Relaxed surfaces of MgCO3 (Pnma)

Miller indices refer to the conventional cell with roughly a = 5.9 Å, b = 7.6 Å, c = 4.2 Å. A slab's termination, or an adsorbate's site, needn't be the most stable one. Unless it was free, the lattice is the bulk crystal's, which may come from another functional.

A (001) slab (12 C, 12 Mg and 36 O atoms), relaxed in r2SCAN+rVV10:
60
Lattice="5.798 0 0 0 7.5247 0 0 0 27.0739" pbc="T T F"
O 4.076 0.77 7.513
O 4.076 2.993 7.513
O 0.342 5.644 7.489
C 3.771 1.881 8.053
Mg 5.699 0.011 8.227
Mg 5.699 3.751 8.227
C 1.401 5.644 8.248
O 1.829 4.507 8.639
O 1.829 6.78 8.639
O 0.369 1.881 9.033
O 3.186 1.881 9.233
O 4.739 4.537 9.785
O 4.739 6.75 9.785
Mg 2.908 0.022 10.211
C 0.81 1.881 10.241
Mg 2.908 3.74 10.211
C 5.005 5.644 10.379
O 1.052 0.77 10.836
O 1.052 2.992 10.836
O 2.579 5.644 11.217
O 5.502 5.644 11.548
O 3.947 0.771 11.872
O 3.947 2.991 11.872
C 2.116 5.644 12.407
Mg 0 0.011 12.477
C 3.669 1.881 12.457
Mg 0 3.751 12.477
O 1.849 4.533 13.004
O 1.849 6.754 13.004
O 0.277 1.881 13.435
O 3.176 1.881 13.639
O 4.747 4.533 14.07
O 4.747 6.754 14.07
Mg 2.899 0.011 14.597
C 0.77 1.881 14.617
Mg 2.899 3.751 14.597
C 5.015 5.644 14.667
O 1.048 0.771 15.202
O 1.048 2.991 15.202
O 2.603 5.644 15.526
O 5.478 5.644 15.857
O 3.951 0.77 16.238
O 3.951 2.992 16.238
C 2.106 5.644 16.695
C 3.709 1.881 16.833
Mg 0.009 0.022 16.862
Mg 0.009 3.74 16.862
O 1.84 4.537 17.288
O 1.84 6.75 17.288
O 0.287 1.881 17.841
O 3.268 1.881 18.041
O 4.728 4.507 18.435
O 4.728 6.78 18.435
Mg 2.8 0.011 18.847
Mg 2.8 3.751 18.847
C 4.3 5.644 18.826
C 0.872 1.881 19.021
O 1.177 0.77 19.561
O 1.177 2.993 19.561
O 3.24 5.644 19.585

A (100) slab (8 C, 8 Mg and 24 O atoms), relaxed in r2SCAN+rVV10:
40
Lattice="4.3228 0 0 0 7.5247 0 0 0 25.1337" pbc="T T F"
O 1.599 0.756 7.198
O 1.599 3.006 7.198
C 2.159 1.881 7.404
O 3.397 1.881 7.852
Mg 0.055 0.092 8.242
Mg 0.055 3.67 8.242
O 0.958 5.644 8.372
C 2.127 5.644 8.906
O 2.715 4.535 9.206
O 2.715 6.752 9.206
O 0.555 0.77 10.107
O 0.555 2.992 10.107
C 4.29 1.881 10.376
O 3.106 1.881 10.85
Mg 2.165 3.773 11.103
Mg 2.165 7.514 11.103
O 1.18 5.644 11.365
C 0.011 5.644 11.882
O 3.749 4.534 12.169
O 3.749 6.753 12.169
O 1.588 0.772 12.964
O 1.588 2.99 12.964
C 2.172 1.881 13.252
O 3.342 1.881 13.769
Mg 0.003 0.01 14.031
Mg 0.003 3.752 14.031
O 0.945 5.644 14.284
C 2.128 5.644 14.758
O 2.717 4.532 15.026
O 2.717 6.755 15.026
O 0.554 0.773 15.928
O 0.554 2.99 15.928
C 4.288 1.881 16.228
O 3.119 1.881 16.762
Mg 2.217 3.855 16.892
Mg 2.217 7.432 16.892
O 1.236 5.644 17.281
C 4.32 5.644 17.73
O 3.761 4.518 17.936
O 3.761 6.769 17.936

A (301) slab (24 C, 24 Mg and 72 O atoms), relaxed in r2SCAN+rVV10:
120
Lattice="7.5247 0 0 0 14.2056 0 0 0 25.3775" pbc="T T F"
O 1.881 3.335 7.107
O 1.881 10.695 7.727
C 1.881 2.356 7.947
O 4.533 5.677 7.937
O 6.754 5.677 7.937
C 1.881 9.403 8.018
O 5.644 11.639 8.039
O 0.746 8.854 8.185
O 3.016 8.854 8.185
Mg 0.219 4.076 8.303
Mg 3.543 4.076 8.303
C 5.644 6.162 8.339
C 5.644 12.957 8.303
O 0.743 1.98 8.414
O 3.02 1.98 8.414
O 4.515 13.512 8.427
O 6.772 13.512 8.427
Mg 3.774 10.967 8.521
Mg 7.513 10.967 8.521
O 1.881 4.873 9.023
O 5.644 7.185 9.156
Mg 0.008 0.639 9.802
Mg 3.754 0.639 9.802
O 1.881 13.868 9.774
O 5.644 1.759 9.878
C 5.644 3.033 10.019
C 1.881 5.741 9.954
Mg 3.79 7.968 9.959
Mg 7.497 7.968 9.959
O 4.545 9.817 9.992
O 6.742 9.817 9.992
C 1.881 12.612 9.964
O 4.532 3.689 10.06
O 6.755 3.689 10.06
O 0.78 11.958 10.074
O 2.982 11.958 10.074
O 0.767 6.147 10.427
O 2.995 6.147 10.427
C 5.644 10.249 10.477
O 1.881 8.779 10.742
O 5.644 11.158 11.367
O 4.527 13.722 11.435
O 6.76 13.722 11.435
O 0.77 1.771 11.451
O 2.992 1.771 11.451
C 1.881 2.421 11.459
O 1.881 3.705 11.536
C 1.881 9.576 11.732
Mg 3.783 4.75 11.765
Mg 7.504 4.75 11.765
O 5.644 5.764 11.864
C 5.644 7.046 11.947
C 5.644 14.147 11.904
O 4.535 7.695 11.958
O 6.752 7.695 11.958
Mg 0.007 11.864 11.999
Mg 3.755 11.864 11.999
O 0.777 9.975 12.269
O 2.986 9.975 12.269
O 1.881 12.594 12.55
O 5.644 0.825 12.828
O 4.539 3.444 13.109
O 6.748 3.444 13.109
Mg 3.77 1.555 13.378
Mg 7.517 1.555 13.378
O 0.773 5.724 13.42
O 2.99 5.724 13.42
C 1.881 6.373 13.431
O 1.881 7.655 13.513
C 1.881 13.478 13.474
C 5.644 3.844 13.645
Mg 0.021 8.669 13.612
Mg 3.742 8.669 13.612
O 5.644 9.714 13.842
C 5.644 10.998 13.919
O 4.533 11.648 13.927
O 6.754 11.648 13.927
O 0.764 13.903 13.942
O 2.998 13.903 13.942
O 1.881 2.261 14.011
O 5.644 4.64 14.636
C 1.881 3.17 14.901
O 4.53 7.272 14.951
O 6.757 7.272 14.951
O 4.543 1.461 15.303
O 6.745 1.461 15.303
O 0.769 9.73 15.318
O 2.993 9.73 15.318
C 5.644 0.807 15.413
O 0.782 3.602 15.385
O 2.98 3.602 15.385
Mg 0.028 5.451 15.419
Mg 3.735 5.451 15.419
C 5.644 7.678 15.424
C 1.881 10.386 15.359
O 1.881 11.66 15.499
Mg 3.77 12.78 15.576
Mg 7.517 12.78 15.576
O 5.644 13.757 15.604
O 1.881 6.234 16.222
O 5.644 8.546 16.355
Mg 0.011 2.452 16.856
Mg 3.751 2.452 16.856
C 1.881 7.257 17.039
O 4.505 11.439 16.963
O 6.782 11.439 16.963
O 0.753 14.113 16.951
O 3.01 14.113 16.951
C 1.881 0.462 17.075
Mg 3.981 9.344 17.074
Mg 7.306 9.344 17.074
O 4.509 4.565 17.193
O 6.778 4.565 17.193
O 1.881 1.78 17.339
C 5.644 4.016 17.36
O 0.77 7.742 17.44
O 2.992 7.742 17.44
C 5.644 11.063 17.431
O 5.644 2.724 17.65
O 5.644 10.085 18.271

A (100) slab (12 C, 12 Mg and 36 O atoms), relaxed in r2SCAN+rVV10 with the first 26 atoms held:
60
Lattice="4.3228 0 0 0 7.5247 0 0 0 30.9316" pbc="T T F"
C 0.014 5.644 11.892
O 3.749 4.533 12.176
O 3.749 6.754 12.176
O 1.588 0.771 12.958
O 1.588 2.991 12.958
C 2.175 1.881 13.242
O 3.349 1.881 13.743
Mg 0 0 14.016
Mg 0 3.762 14.016
O 0.973 5.644 14.289
C 2.147 5.644 14.791
O 2.735 4.533 15.075
O 2.735 6.754 15.075
O 0.573 0.771 15.857
O 0.573 2.991 15.857
C 4.309 1.881 16.141
O 3.135 1.881 16.642
Mg 2.161 0 16.915
Mg 2.161 3.762 16.915
O 1.188 5.644 17.188
C 0.014 5.644 17.69
O 3.749 4.533 17.974
O 3.749 6.754 17.974
O 1.588 0.771 18.756
O 1.588 2.991 18.756
C 2.175 1.881 19.04
O 1.6 0.756 7.202
O 1.6 3.006 7.202
C 2.16 1.881 7.408
O 3.398 1.881 7.854
Mg 0.055 0.092 8.245
Mg 0.055 3.67 8.245
O 0.958 5.644 8.377
C 2.127 5.644 8.912
O 2.716 4.535 9.212
O 2.716 6.752 9.212
O 0.556 0.77 10.109
O 0.556 2.992 10.109
C 4.289 1.881 10.375
O 3.105 1.881 10.844
Mg 2.165 3.771 11.105
Mg 2.165 7.516 11.105
O 1.182 5.644 11.373
O 3.343 1.881 19.559
Mg 0.004 0.009 19.827
Mg 0.004 3.754 19.827
O 0.943 5.644 20.087
C 2.128 5.644 20.556
O 2.717 4.532 20.823
O 2.717 6.755 20.823
O 0.555 0.773 21.72
O 0.555 2.989 21.72
C 4.289 1.881 22.02
O 3.119 1.881 22.554
Mg 2.217 3.855 22.686
Mg 2.217 7.432 22.686
O 1.237 5.644 23.078
C 4.321 5.644 23.524
O 3.762 4.518 23.729
O 3.762 6.769 23.729
